Relaxed structures: C2/m CoGe(001) on Cmce BaSiN2(010)

4 cells of CoGe(001) on 2 of BaSiN2(010), with [010] along [001]; the film is strained by +2.2% and −3.1% in the plane and +0.2% along its normal. The learned potential PET-MAD placed the film on the substrate, for up to three pairs of terminations. DFT then relaxed up to 6 Å on each side of the interface, with the rest of the substrate held and the rest of the film rigid, and the same atoms of each slab alone.

The interface (32 Ba, 48 Co, 48 Ge, 64 N and 32 Si atoms), relaxed in r2SCAN+rVV10:
224
Lattice="0 7.5741 0 -11.1989 0 0 0 0 50.4" pbc="T T F"
Ba -11.195 3.434 7.344
Ba -5.595 3.434 7.344
Ba -8.394 0.371 7.35
Ba -2.795 0.371 7.35
N -5.6 0.67 8.059
N 0 0.67 8.059
N -8.398 3.132 8.06
N -2.798 3.132 8.06
N -9.798 5.685 8.146
N -6.998 5.688 8.143
N -4.199 5.685 8.146
N -1.398 5.688 8.143
Si -8.396 4.818 8.625
Si -2.797 4.818 8.625
Si -11.197 6.558 8.624
Si -5.598 6.558 8.624
Si -11.196 1.087 9.785
Si -5.597 1.087 9.785
Si -8.396 2.716 9.787
Si -2.796 2.716 9.787
N -9.796 1.901 10.348
N -6.998 1.9 10.349
N -4.196 1.901 10.348
N -1.398 1.9 10.349
N -8.396 4.391 10.357
N -2.797 4.391 10.357
N -11.197 6.987 10.355
N -5.598 6.987 10.355
Ba -11.198 4.317 11.08
Ba -5.598 4.317 11.08
Ba -8.395 7.06 11.078
Ba -2.796 7.06 11.078
Ba -5.599 0.492 13.027
Ba 0 0.492 13.027
Ba -8.399 3.295 13.027
Ba -2.8 3.295 13.027
N -8.399 0.611 13.742
N -2.8 0.611 13.742
N -5.599 3.176 13.742
N 0 3.176 13.742
N -9.799 5.681 13.792
N -6.999 5.681 13.792
N -4.2 5.681 13.792
N -1.4 5.681 13.792
Si -5.599 4.85 14.337
Si 0 4.85 14.337
Si -8.399 6.511 14.337
Si -2.8 6.511 14.337
Si -8.399 1.063 15.458
Si -2.8 1.063 15.458
Si -5.599 2.724 15.458
Si 0 2.724 15.458
N -9.799 1.893 16.003
N -6.999 1.893 16.003
N -4.2 1.893 16.003
N -1.4 1.893 16.003
N -5.599 4.398 16.052
N 0 4.398 16.052
N -8.399 6.963 16.052
N -2.8 6.963 16.052
Ba -8.399 4.279 16.768
Ba -2.8 4.279 16.768
Ba -5.599 7.082 16.768
Ba 0 7.082 16.768
Ba -8.399 0.492 18.712
Ba -2.8 0.492 18.712
Ba -5.599 3.295 18.712
Ba 0 3.295 18.712
N -5.599 0.611 19.428
N 0 0.611 19.428
N -8.399 3.176 19.428
N -2.8 3.176 19.428
N -9.799 5.681 19.477
N -6.999 5.681 19.477
N -4.2 5.681 19.477
N -1.4 5.681 19.477
Si -8.399 4.85 20.022
Si -2.8 4.85 20.022
Si -5.599 6.511 20.022
Si 0 6.511 20.022
Si -5.599 1.063 21.143
Si 0 1.063 21.143
Si -8.399 2.724 21.143
Si -2.8 2.724 21.143
N -9.799 1.893 21.688
N -6.999 1.893 21.688
N -4.2 1.893 21.688
N -1.4 1.893 21.688
N -8.399 4.398 21.738
N -2.8 4.398 21.738
N -5.599 6.963 21.738
N 0 6.963 21.738
Ba -5.599 4.279 22.453
Ba 0 4.279 22.453
Ba -8.399 7.082 22.453
Ba -2.8 7.082 22.453
Ba -5.636 0.48 24.4
Ba -0.014 0.454 24.396
Ba -8.362 3.207 24.383
Ba -2.772 3.237 24.388
N -8.506 0.539 25.075
N -2.893 0.591 25.103
N -9.794 5.586 25.092
N -6.987 5.609 25.093
N -4.195 5.643 25.108
N -11.112 3.104 25.181
N -5.49 3.168 25.166
N -1.382 5.617 25.276
Si -8.405 6.431 25.641
Si -11.141 4.765 25.72
Si -5.578 4.838 25.702
Si -2.832 6.49 25.684
Si -8.414 0.911 26.842
Si -2.846 1.005 26.868
Si -11.173 2.626 26.896
Si -5.602 2.714 26.865
N -7.017 1.83 27.11
N -1.429 1.847 27.199
N -8.359 6.824 27.329
N -2.88 6.915 27.369
N -9.832 1.706 27.504
N -4.206 1.912 27.522
N -11.084 4.285 27.496
N -5.608 4.38 27.487
Ba -2.725 4.231 27.919
Ba -0.197 6.94 27.91
Ba -8.274 4.184 27.959
Ba -5.582 7.158 28.053
Co -10.181 1.388 29.437
Co -4.528 2.317 29.488
Co -10.593 4.32 29.483
Co -5.802 4.372 29.796
Ge -6.805 2.319 30.435
Ge -1.208 1.06 30.488
Ge -6.982 6.325 30.631
Ge -1.245 4.556 30.679
Ge -9.666 6.26 30.679
Ge -3.923 0.717 30.952
Ge -3.857 4.635 30.977
Co -8.316 0.622 31.113
Ge -9.55 2.699 31.088
Co -2.645 2.712 31.277
Co -8.072 4.438 31.376
Co -2.376 6.533 31.361
Co -10.602 0.675 31.873
Co -5.032 2.741 31.879
Co -4.978 6.42 31.884
Co -10.53 4.546 32.033
Co -1.796 0.824 32.891
Co -7.408 2.521 32.855
Co -1.761 4.51 32.948
Co -7.326 6.476 32.936
Ge -5.82 0.766 33.03
Ge -5.959 4.528 33.026
Ge -0.32 6.438 33.025
Ge -0.262 2.621 33.065
Ge -8.786 0.693 33.518
Ge -3.204 2.66 33.567
Ge -8.753 4.559 33.615
Ge -3.165 6.44 33.581
Co -10.986 0.72 34.384
Co -5.408 2.654 34.385
Co -10.99 4.553 34.423
Co -5.37 6.414 34.383
Ge -2.038 0.752 35.277
Ge -7.638 2.646 35.277
Ge -2.038 4.54 35.277
Ge -7.638 6.433 35.277
Ge -4.868 0.745 35.774
Ge -10.468 2.639 35.774
Ge -4.868 4.532 35.774
Ge -10.468 6.426 35.774
Co -9.036 0.758 35.988
Co -3.437 2.651 35.988
Co -9.036 4.545 35.988
Co -3.437 6.438 35.988
Co -0.207 0.748 36.82
Co -5.806 2.642 36.82
Co -0.207 4.535 36.82
Co -5.806 6.429 36.82
Co -2.579 0.745 37.647
Co -8.178 2.638 37.647
Co -2.579 4.532 37.647
Co -8.178 6.425 37.647
Ge -6.745 0.753 37.864
Ge -1.145 2.646 37.864
Ge -6.745 4.54 37.864
Ge -1.145 6.433 37.864
Ge -9.598 0.749 38.331
Ge -3.999 2.642 38.331
Ge -9.598 4.536 38.331
Ge -3.999 6.429 38.331
Co -0.65 0.753 39.246
Co -6.25 2.647 39.246
Co -0.65 4.541 39.246
Co -6.25 6.434 39.246
Ge -2.876 0.755 40.028
Ge -8.475 2.648 40.028
Ge -2.876 4.542 40.028
Ge -8.475 6.435 40.028
Ge -5.685 0.756 40.645
Ge -0.086 2.649 40.645
Ge -5.685 4.543 40.645
Ge -0.086 6.436 40.645
Co -9.868 0.757 40.704
Co -4.268 2.65 40.704
Co -9.868 4.544 40.704
Co -4.268 6.437 40.704
Co -1.063 0.755 41.731
Co -6.662 2.649 41.731
Co -1.063 4.542 41.731
Co -6.662 6.436 41.731
Co -3.59 0.755 42.298
Co -9.19 2.648 42.298
Co -3.59 4.542 42.298
Co -9.19 6.436 42.298
Ge -7.841 0.755 42.414
Ge -2.241 2.649 42.414
Ge -7.841 4.542 42.414
Ge -2.241 6.436 42.414
Ge -10.397 0.754 43.09
Ge -4.798 2.648 43.09
Ge -10.397 4.541 43.09
Ge -4.798 6.435 43.09

The strained slab of C2/m CoGe(001) alone (48 Co and 48 Ge atoms), relaxed in r2SCAN+rVV10:
96
Lattice="0 7.5741 0 -11.1989 0 0 0 0 26.88" pbc="T T F"
Co -10.368 0.755 6.711
Co -10.325 4.499 6.709
Co -4.651 2.713 6.871
Ge -1.237 4.525 7.432
Ge -1.287 0.817 7.47
Ge -6.899 2.421 7.482
Ge -6.941 6.522 7.559
Ge -9.588 2.612 7.818
Ge -9.597 6.415 7.763
Ge -3.917 0.742 7.857
Co -5.964 4.492 7.882
Ge -3.694 4.638 7.872
Co -8.218 0.71 8.294
Co -8.287 4.505 8.268
Co -2.524 2.651 8.402
Co -2.427 6.491 8.416
Co -4.918 6.465 8.945
Co -10.6 0.718 9.014
Co -10.611 4.537 9.016
Co -4.931 2.626 9.085
Co -1.799 0.765 9.936
Co -7.359 2.639 9.9
Co -1.823 4.528 9.915
Co -7.347 6.385 9.939
Ge -0.322 2.638 10.05
Ge -5.921 0.739 10.061
Ge -0.335 6.417 10.071
Ge -5.897 4.516 10.213
Ge -8.773 0.74 10.599
Ge -8.786 4.519 10.591
Ge -3.184 2.637 10.673
Ge -3.172 6.436 10.652
Co -11.009 0.737 11.439
Co -11.014 4.527 11.441
Co -5.385 6.436 11.428
Co -5.417 2.608 11.481
Ge -2.053 0.746 12.327
Ge -7.652 2.639 12.327
Ge -2.053 4.533 12.327
Ge -7.652 6.426 12.327
Ge -4.883 0.738 12.825
Ge -10.482 2.632 12.825
Ge -4.883 4.525 12.825
Ge -10.482 6.419 12.825
Co -9.051 0.751 13.039
Co -3.451 2.644 13.039
Co -9.051 4.538 13.039
Co -3.451 6.431 13.039
Co -0.221 0.741 13.87
Co -5.821 2.635 13.87
Co -0.221 4.528 13.87
Co -5.821 6.422 13.87
Co -2.593 0.738 14.697
Co -8.193 2.631 14.697
Co -2.593 4.525 14.697
Co -8.193 6.418 14.697
Ge -6.759 0.746 14.914
Ge -1.16 2.639 14.914
Ge -6.759 4.533 14.914
Ge -1.16 6.426 14.914
Ge -9.613 0.742 15.381
Ge -4.013 2.635 15.381
Ge -9.613 4.529 15.381
Ge -4.013 6.422 15.381
Co -0.665 0.747 16.297
Co -6.264 2.64 16.297
Co -0.665 4.534 16.297
Co -6.264 6.427 16.297
Ge -2.89 0.748 17.079
Ge -8.489 2.641 17.079
Ge -2.89 4.535 17.079
Ge -8.489 6.428 17.079
Ge -5.7 0.749 17.696
Ge -0.1 2.642 17.696
Ge -5.7 4.536 17.696
Ge -0.1 6.429 17.696
Co -9.882 0.75 17.755
Co -4.283 2.643 17.755
Co -9.882 4.537 17.755
Co -4.283 6.43 17.755
Co -1.078 0.748 18.782
Co -6.677 2.642 18.782
Co -1.078 4.535 18.782
Co -6.677 6.429 18.782
Co -3.605 0.748 19.349
Co -9.204 2.642 19.349
Co -3.605 4.535 19.349
Co -9.204 6.429 19.349
Ge -7.855 0.748 19.465
Ge -2.256 2.642 19.465
Ge -7.855 4.535 19.465
Ge -2.256 6.429 19.465
Ge -10.412 0.747 20.141
Ge -4.812 2.641 20.141
Ge -10.412 4.534 20.141
Ge -4.812 6.428 20.141

The interface (32 Ba, 48 Co, 48 Ge, 64 N and 32 Si atoms), relaxed in r2SCAN+rVV10:
224
Lattice="0 7.5741 0 -11.1989 0 0 0 0 50.4" pbc="T T F"
Ba -11.195 3.434 6.645
Ba -5.595 3.434 6.645
Ba -8.394 0.371 6.652
Ba -2.795 0.371 6.652
N -5.6 0.67 7.36
N 0 0.67 7.36
N -8.398 3.132 7.361
N -2.798 3.132 7.361
N -9.798 5.685 7.447
N -6.998 5.688 7.444
N -4.199 5.685 7.447
N -1.398 5.688 7.444
Si -8.396 4.818 7.926
Si -2.797 4.818 7.926
Si -11.197 6.558 7.925
Si -5.598 6.558 7.925
Si -11.196 1.087 9.086
Si -5.597 1.087 9.086
Si -8.396 2.716 9.088
Si -2.796 2.716 9.088
N -9.796 1.901 9.649
N -4.196 1.901 9.649
N -6.998 1.9 9.65
N -1.398 1.9 9.65
N -8.396 4.391 9.659
N -2.797 4.391 9.659
N -11.197 6.987 9.656
N -5.598 6.987 9.656
Ba -11.198 4.317 10.382
Ba -5.598 4.317 10.382
Ba -8.395 7.06 10.379
Ba -2.796 7.06 10.379
Ba -5.599 0.492 12.328
Ba 0 0.492 12.328
Ba -8.399 3.295 12.328
Ba -2.8 3.295 12.328
N -8.399 0.611 13.044
N -2.8 0.611 13.044
N -5.599 3.176 13.044
N 0 3.176 13.044
N -9.799 5.681 13.093
N -6.999 5.681 13.093
N -4.2 5.681 13.093
N -1.4 5.681 13.093
Si -5.599 4.85 13.638
Si 0 4.85 13.638
Si -8.399 6.511 13.638
Si -2.8 6.511 13.638
Si -8.399 1.063 14.759
Si -2.8 1.063 14.759
Si -5.599 2.724 14.759
Si 0 2.724 14.759
N -9.799 1.893 15.304
N -6.999 1.893 15.304
N -4.2 1.893 15.304
N -1.4 1.893 15.304
N -5.599 4.398 15.353
N 0 4.398 15.353
N -8.399 6.963 15.353
N -2.8 6.963 15.353
Ba -8.399 4.279 16.069
Ba -2.8 4.279 16.069
Ba -5.599 7.082 16.069
Ba 0 7.082 16.069
Ba -8.399 0.492 18.013
Ba -2.8 0.492 18.013
Ba -5.599 3.295 18.013
Ba 0 3.295 18.013
N -5.599 0.611 18.729
N 0 0.611 18.729
N -8.399 3.176 18.729
N -2.8 3.176 18.729
N -9.799 5.681 18.779
N -6.999 5.681 18.779
N -4.2 5.681 18.779
N -1.4 5.681 18.779
Si -8.399 4.85 19.324
Si -2.8 4.85 19.324
Si -5.599 6.511 19.324
Si 0 6.511 19.324
Si -5.599 1.063 20.444
Si 0 1.063 20.444
Si -8.399 2.724 20.444
Si -2.8 2.724 20.444
N -9.799 1.893 20.989
N -6.999 1.893 20.989
N -4.2 1.893 20.989
N -1.4 1.893 20.989
N -8.399 4.398 21.039
N -2.8 4.398 21.039
N -5.599 6.963 21.039
N 0 6.963 21.039
Ba -5.599 4.279 21.755
Ba 0 4.279 21.755
Ba -8.399 7.082 21.755
Ba -2.8 7.082 21.755
Ba -5.605 0.523 23.723
Ba 0 0.517 23.733
Ba -2.802 3.248 23.706
Ba -8.403 3.255 23.724
N -8.408 0.575 24.406
N -2.799 0.564 24.378
N -5.611 3.209 24.387
N -0.002 3.199 24.403
N -9.802 5.67 24.405
N -7.004 5.683 24.394
N -4.203 5.669 24.377
N -1.403 5.663 24.379
Si -5.605 4.884 24.979
Si -0.007 4.876 24.988
Si -8.404 6.475 24.989
Si -2.801 6.462 24.968
Si -2.804 0.992 26.119
Si -5.609 2.772 26.127
Si -0.005 2.766 26.145
Si -8.408 1.006 26.152
N -7.006 1.894 26.549
N -4.21 1.875 26.526
N -1.404 1.87 26.544
N -9.811 1.882 26.569
N -5.595 4.447 26.685
N -0.015 4.442 26.696
N -8.406 6.905 26.699
N -2.809 6.896 26.673
Ba -2.845 4.118 27.467
Ba -8.421 4.2 27.502
Ba -5.545 7.222 27.538
Ba -0.016 7.187 27.589
Ge -1.634 1.061 30.323
Ge -7.169 2.783 30.371
Ge -1.55 4.799 30.414
Ge -7.242 6.605 30.367
Ge -4.126 0.999 31.015
Ge -9.732 2.831 31
Ge -4.123 4.785 31.02
Ge -9.716 6.63 31.057
Co -8.384 0.946 31.208
Co -2.778 2.906 31.202
Co -8.367 4.706 31.189
Co -2.775 6.687 31.169
Co -10.927 0.953 31.661
Co -5.29 2.879 31.699
Co -10.864 4.74 31.716
Co -5.308 6.671 31.668
Co -2.092 0.981 32.736
Co -7.688 6.634 32.744
Co -7.68 2.85 32.752
Ge -0.639 2.859 32.85
Co -2.078 4.778 32.753
Ge -6.237 0.967 32.856
Ge -6.234 4.76 32.85
Ge -0.64 6.654 32.862
Ge -9.068 0.971 33.444
Ge -3.464 6.659 33.43
Ge -3.458 2.874 33.451
Ge -9.05 4.742 33.454
Co -0.084 0.971 34.184
Co -5.68 2.863 34.191
Co -0.079 4.752 34.195
Co -5.678 6.647 34.185
Ge -2.319 0.974 35.13
Ge -7.915 2.864 35.137
Ge -2.318 4.767 35.137
Ge -7.917 6.657 35.134
Ge -5.165 0.968 35.592
Ge -10.764 2.862 35.592
Ge -5.165 4.755 35.592
Ge -10.764 6.649 35.592
Co -9.333 0.981 35.805
Co -3.733 2.874 35.805
Co -9.333 4.768 35.805
Co -3.733 6.662 35.805
Co -0.503 0.972 36.638
Co -6.103 2.865 36.638
Co -0.503 4.759 36.638
Co -6.103 6.652 36.638
Co -2.875 0.968 37.465
Co -8.475 2.861 37.465
Co -2.875 4.755 37.465
Co -8.475 6.648 37.465
Ge -7.041 0.976 37.681
Ge -1.442 2.87 37.681
Ge -7.041 4.763 37.681
Ge -1.442 6.657 37.681
Ge -9.872 0.972 38.176
Ge -4.273 2.866 38.176
Ge -9.872 4.759 38.176
Ge -4.273 6.653 38.176
Co -0.924 0.976 39.039
Co -6.524 2.87 39.039
Co -0.924 4.763 39.039
Co -6.524 6.657 39.039
Ge -3.17 0.977 39.871
Ge -8.769 2.87 39.871
Ge -3.17 4.764 39.871
Ge -8.769 6.657 39.871
Ge -6.022 0.978 40.454
Ge -0.423 2.872 40.454
Ge -6.022 4.765 40.454
Ge -0.423 6.659 40.454
Co -10.18 0.979 40.575
Co -4.581 2.873 40.575
Co -10.18 4.766 40.575
Co -4.581 6.66 40.575
Co -1.404 0.978 41.45
Co -7.003 2.871 41.45
Co -1.404 4.765 41.45
Co -7.003 6.658 41.45
Co -3.804 0.977 42.159
Co -9.403 2.871 42.159
Co -3.804 4.764 42.159
Co -9.403 6.658 42.159
Ge -8.021 0.98 42.693
Ge -2.421 2.873 42.693
Ge -8.021 4.767 42.693
Ge -2.421 6.66 42.693
Ge -10.689 0.976 42.968
Ge -5.09 2.87 42.968
Ge -10.689 4.763 42.968
Ge -5.09 6.657 42.968
Co -1.623 0.98 43.743
Co -7.222 2.873 43.743
Co -1.623 4.766 43.743
Co -7.222 6.66 43.743

The strained slab of C2/m CoGe(001) alone (48 Co and 48 Ge atoms), relaxed in r2SCAN+rVV10:
96
Lattice="0 7.5741 0 -11.1989 0 0 0 0 26.88" pbc="T T F"
Ge -1.645 0.971 6.742
Ge -7.245 2.864 6.742
Ge -1.645 4.758 6.742
Ge -7.245 6.651 6.742
Ge -4.167 0.97 7.389
Ge -9.767 2.864 7.389
Ge -4.167 4.758 7.389
Ge -9.767 6.651 7.389
Co -8.406 0.97 7.593
Co -2.807 2.864 7.593
Co -8.406 4.758 7.593
Co -2.807 6.651 7.593
Co -10.937 0.97 8.06
Co -5.338 2.864 8.06
Co -10.937 4.757 8.06
Co -5.338 6.651 8.06
Co -2.12 0.97 9.137
Co -7.719 2.864 9.137
Co -2.12 4.758 9.137
Co -7.719 6.651 9.137
Ge -6.271 0.97 9.238
Ge -0.671 2.863 9.238
Ge -6.271 4.757 9.237
Ge -0.671 6.65 9.238
Ge -9.096 0.971 9.834
Ge -3.496 2.865 9.834
Ge -9.096 4.758 9.834
Ge -3.496 6.652 9.834
Co -0.117 0.968 10.571
Co -5.716 2.862 10.571
Co -0.117 4.755 10.571
Co -5.716 6.649 10.571
Ge -2.356 0.975 11.522
Ge -7.955 2.869 11.522
Ge -2.356 4.763 11.522
Ge -7.955 6.656 11.522
Ge -5.206 0.968 11.977
Ge -10.805 2.862 11.977
Ge -5.206 4.755 11.977
Ge -10.805 6.649 11.977
Co -9.373 0.981 12.191
Co -3.774 2.874 12.191
Co -9.373 4.768 12.191
Co -3.774 6.662 12.191
Co -0.544 0.972 13.023
Co -6.144 2.865 13.023
Co -0.544 4.759 13.023
Co -6.144 6.652 13.023
Co -2.916 0.968 13.85
Co -8.516 2.861 13.85
Co -2.916 4.755 13.85
Co -8.516 6.648 13.85
Ge -7.082 0.976 14.067
Ge -1.483 2.87 14.067
Ge -7.082 4.763 14.067
Ge -1.483 6.657 14.067
Ge -9.913 0.972 14.562
Ge -4.314 2.866 14.562
Ge -9.913 4.759 14.562
Ge -4.314 6.653 14.562
Co -0.965 0.976 15.425
Co -6.565 2.87 15.425
Co -0.965 4.763 15.425
Co -6.565 6.657 15.425
Ge -3.211 0.977 16.257
Ge -8.81 2.87 16.257
Ge -3.211 4.764 16.257
Ge -8.81 6.657 16.257
Ge -6.063 0.978 16.84
Ge -0.464 2.872 16.84
Ge -6.063 4.765 16.84
Ge -0.464 6.659 16.84
Co -10.221 0.979 16.961
Co -4.622 2.873 16.961
Co -10.221 4.766 16.961
Co -4.622 6.66 16.961
Co -1.444 0.978 17.836
Co -7.044 2.871 17.836
Co -1.444 4.765 17.836
Co -7.044 6.658 17.836
Co -3.845 0.977 18.545
Co -9.444 2.871 18.545
Co -3.845 4.764 18.545
Co -9.444 6.658 18.545
Ge -8.061 0.98 19.079
Ge -2.462 2.873 19.079
Ge -8.061 4.767 19.079
Ge -2.462 6.66 19.079
Ge -10.73 0.976 19.353
Ge -5.131 2.87 19.353
Ge -10.73 4.763 19.353
Ge -5.131 6.657 19.353
Co -1.664 0.98 20.128
Co -7.263 2.873 20.128
Co -1.664 4.766 20.128
Co -7.263 6.66 20.128

The interface (32 Ba, 48 Co, 48 Ge, 64 N and 32 Si atoms), relaxed in r2SCAN+rVV10:
224
Lattice="0 7.5741 0 -11.1989 0 0 0 0 50.4" pbc="T T F"
Ba -8.394 0.371 6.686
Ba -2.795 0.371 6.686
Ba -11.195 3.434 6.68
Ba -5.595 3.434 6.68
N -5.6 0.67 7.395
N 0 0.67 7.395
N -8.398 3.132 7.396
N -2.798 3.132 7.396
N -9.798 5.685 7.482
N -6.998 5.688 7.479
N -4.199 5.685 7.482
N -1.398 5.688 7.479
Si -8.396 4.818 7.961
Si -2.797 4.818 7.961
Si -11.197 6.558 7.96
Si -5.598 6.558 7.96
Si -11.196 1.087 9.121
Si -5.597 1.087 9.121
Si -8.396 2.716 9.123
Si -2.796 2.716 9.123
N -9.796 1.901 9.684
N -6.998 1.9 9.685
N -4.196 1.901 9.684
N -1.398 1.9 9.685
N -8.396 4.391 9.694
N -2.797 4.391 9.694
N -11.197 6.987 9.691
N -5.598 6.987 9.691
Ba -11.198 4.317 10.416
Ba -5.598 4.317 10.416
Ba -8.395 7.06 10.414
Ba -2.796 7.06 10.414
Ba -5.599 0.492 12.363
Ba 0 0.492 12.363
Ba -8.399 3.295 12.363
Ba -2.8 3.295 12.363
N -8.399 0.611 13.079
N -2.8 0.611 13.079
N -5.599 3.176 13.079
N 0 3.176 13.079
N -9.799 5.681 13.128
N -6.999 5.681 13.128
N -4.2 5.681 13.128
N -1.4 5.681 13.128
Si -5.599 4.85 13.673
Si 0 4.85 13.673
Si -8.399 6.511 13.673
Si -2.8 6.511 13.673
Si -8.399 1.063 14.794
Si -2.8 1.063 14.794
Si -5.599 2.724 14.794
Si 0 2.724 14.794
N -9.799 1.893 15.339
N -6.999 1.893 15.339
N -4.2 1.893 15.339
N -1.4 1.893 15.339
N -5.599 4.398 15.388
N 0 4.398 15.388
N -8.399 6.963 15.388
N -2.8 6.963 15.388
Ba -8.399 4.279 16.104
Ba -2.8 4.279 16.104
Ba -5.599 7.082 16.104
Ba 0 7.082 16.104
Ba -8.399 0.492 18.048
Ba -2.8 0.492 18.048
Ba -5.599 3.295 18.048
Ba 0 3.295 18.048
N -5.599 0.611 18.764
N 0 0.611 18.764
N -8.399 3.176 18.764
N -2.8 3.176 18.764
N -9.799 5.681 18.814
N -6.999 5.681 18.814
N -4.2 5.681 18.814
N -1.4 5.681 18.814
Si -8.399 4.85 19.358
Si -2.8 4.85 19.358
Si -5.599 6.511 19.358
Si 0 6.511 19.358
Si -5.599 1.063 20.479
Si 0 1.063 20.479
Si -8.399 2.724 20.479
Si -2.8 2.724 20.479
N -9.799 1.893 21.024
N -6.999 1.893 21.024
N -4.2 1.893 21.024
N -1.4 1.893 21.024
N -8.399 4.398 21.074
N -2.8 4.398 21.074
N -5.599 6.963 21.074
N 0 6.963 21.074
Ba -5.599 4.279 21.789
Ba 0 4.279 21.789
Ba -8.399 7.082 21.789
Ba -2.8 7.082 21.789
Ba -2.8 3.25 23.741
Ba -11.194 0.519 23.765
Ba -5.598 0.51 23.768
Ba -8.401 3.249 23.751
N -8.38 0.564 24.448
N -2.802 0.574 24.433
N -0.004 3.204 24.427
N -9.797 5.676 24.44
N -7.001 5.66 24.446
N -4.198 5.662 24.443
N -1.401 5.673 24.421
N -5.601 3.19 24.45
Si -5.599 4.867 25.033
Si -0.002 4.878 25.018
Si -8.396 6.467 25.03
Si -2.798 6.473 25.013
Si -8.39 1.003 26.187
Si -2.792 1 26.179
Si -5.6 2.759 26.193
Si 0 2.768 26.169
N -9.798 1.882 26.576
N -6.988 1.869 26.624
N -4.196 1.875 26.607
N -1.391 1.877 26.593
N -5.601 4.437 26.741
N 0 4.442 26.723
N -2.791 6.902 26.723
N -8.401 6.906 26.75
Ba -2.815 4.183 27.447
Ba -8.421 4.149 27.482
Ba -11.165 7.207 27.579
Ba -5.573 7.19 27.602
Co -2.806 1.575 30.387
Co -8.405 7.218 30.351
Co -8.412 3.458 30.482
Co -2.803 5.33 30.464
Ge -7.046 1.567 30.551
Ge -1.383 3.447 30.608
Ge -7.007 5.334 30.617
Ge -1.477 7.235 30.654
Ge -9.794 1.56 30.86
Ge -4.211 3.462 30.884
Ge -9.802 5.336 30.885
Ge -4.173 7.226 30.925
Co -0.748 1.551 31.695
Co -6.348 3.434 31.708
Co -0.743 5.345 31.713
Co -6.351 7.254 31.67
Ge -3.08 1.574 32.691
Ge -8.676 3.44 32.74
Ge -3.077 5.321 32.736
Ge -8.676 7.244 32.665
Ge -5.872 1.552 33.146
Ge -5.87 5.343 33.143
Ge -0.255 3.448 33.156
Ge -0.26 7.235 33.164
Co -10.047 1.548 33.366
Co -4.452 3.446 33.376
Co -10.035 5.348 33.374
Co -4.454 7.236 33.37
Co -1.231 1.557 34.137
Co -6.839 7.234 34.127
Co -6.824 3.448 34.154
Co -1.22 5.338 34.151
Co -3.599 1.553 35.024
Co -9.199 3.446 35.04
Co -3.595 5.343 35.039
Co -9.201 7.238 35.019
Ge -7.729 1.551 35.231
Ge -2.128 3.445 35.236
Ge -7.734 5.344 35.229
Ge -2.129 7.236 35.23
Ge -10.591 1.555 35.718
Ge -4.992 3.449 35.718
Ge -10.591 5.342 35.718
Ge -4.992 7.236 35.718
Co -1.615 1.552 36.579
Co -7.214 3.445 36.579
Co -1.615 5.339 36.579
Co -7.214 7.232 36.579
Ge -3.837 1.559 37.44
Ge -9.437 3.452 37.44
Ge -3.837 5.346 37.44
Ge -9.437 7.239 37.44
Ge -6.667 1.551 37.937
Ge -1.068 3.445 37.937
Ge -6.667 5.338 37.937
Ge -1.068 7.232 37.937
Co -10.835 1.564 38.151
Co -5.236 3.457 38.151
Co -10.835 5.351 38.151
Co -5.236 7.245 38.151
Co -2.037 1.551 38.983
Co -7.637 3.445 38.983
Co -2.037 5.338 38.983
Co -7.637 7.231 38.983
Co -4.444 1.556 39.784
Co -10.044 3.45 39.784
Co -4.444 5.343 39.784
Co -10.044 7.237 39.784
Ge -8.599 1.554 40.038
Ge -3 3.448 40.038
Ge -8.599 5.341 40.038
Ge -3 7.235 40.038
Ge -0.244 1.556 40.502
Ge -5.843 3.45 40.502
Ge -0.244 5.343 40.502
Ge -5.843 7.236 40.502
Co -2.507 1.554 41.397
Co -8.106 3.448 41.397
Co -2.507 5.341 41.397
Co -8.106 7.235 41.397
Ge -4.807 1.558 42.215
Ge -10.407 3.451 42.215
Ge -4.807 5.345 42.215
Ge -10.407 7.238 42.215
Co -0.535 1.558 42.805
Co -6.135 3.452 42.805
Co -0.535 5.345 42.805
Co -6.135 7.239 42.805
Ge -7.616 1.556 42.958
Ge -2.017 3.449 42.958
Ge -7.616 5.343 42.958
Ge -2.017 7.236 42.958
Co -3.073 1.554 43.679
Co -8.673 3.447 43.679
Co -3.073 5.341 43.679
Co -8.673 7.234 43.679
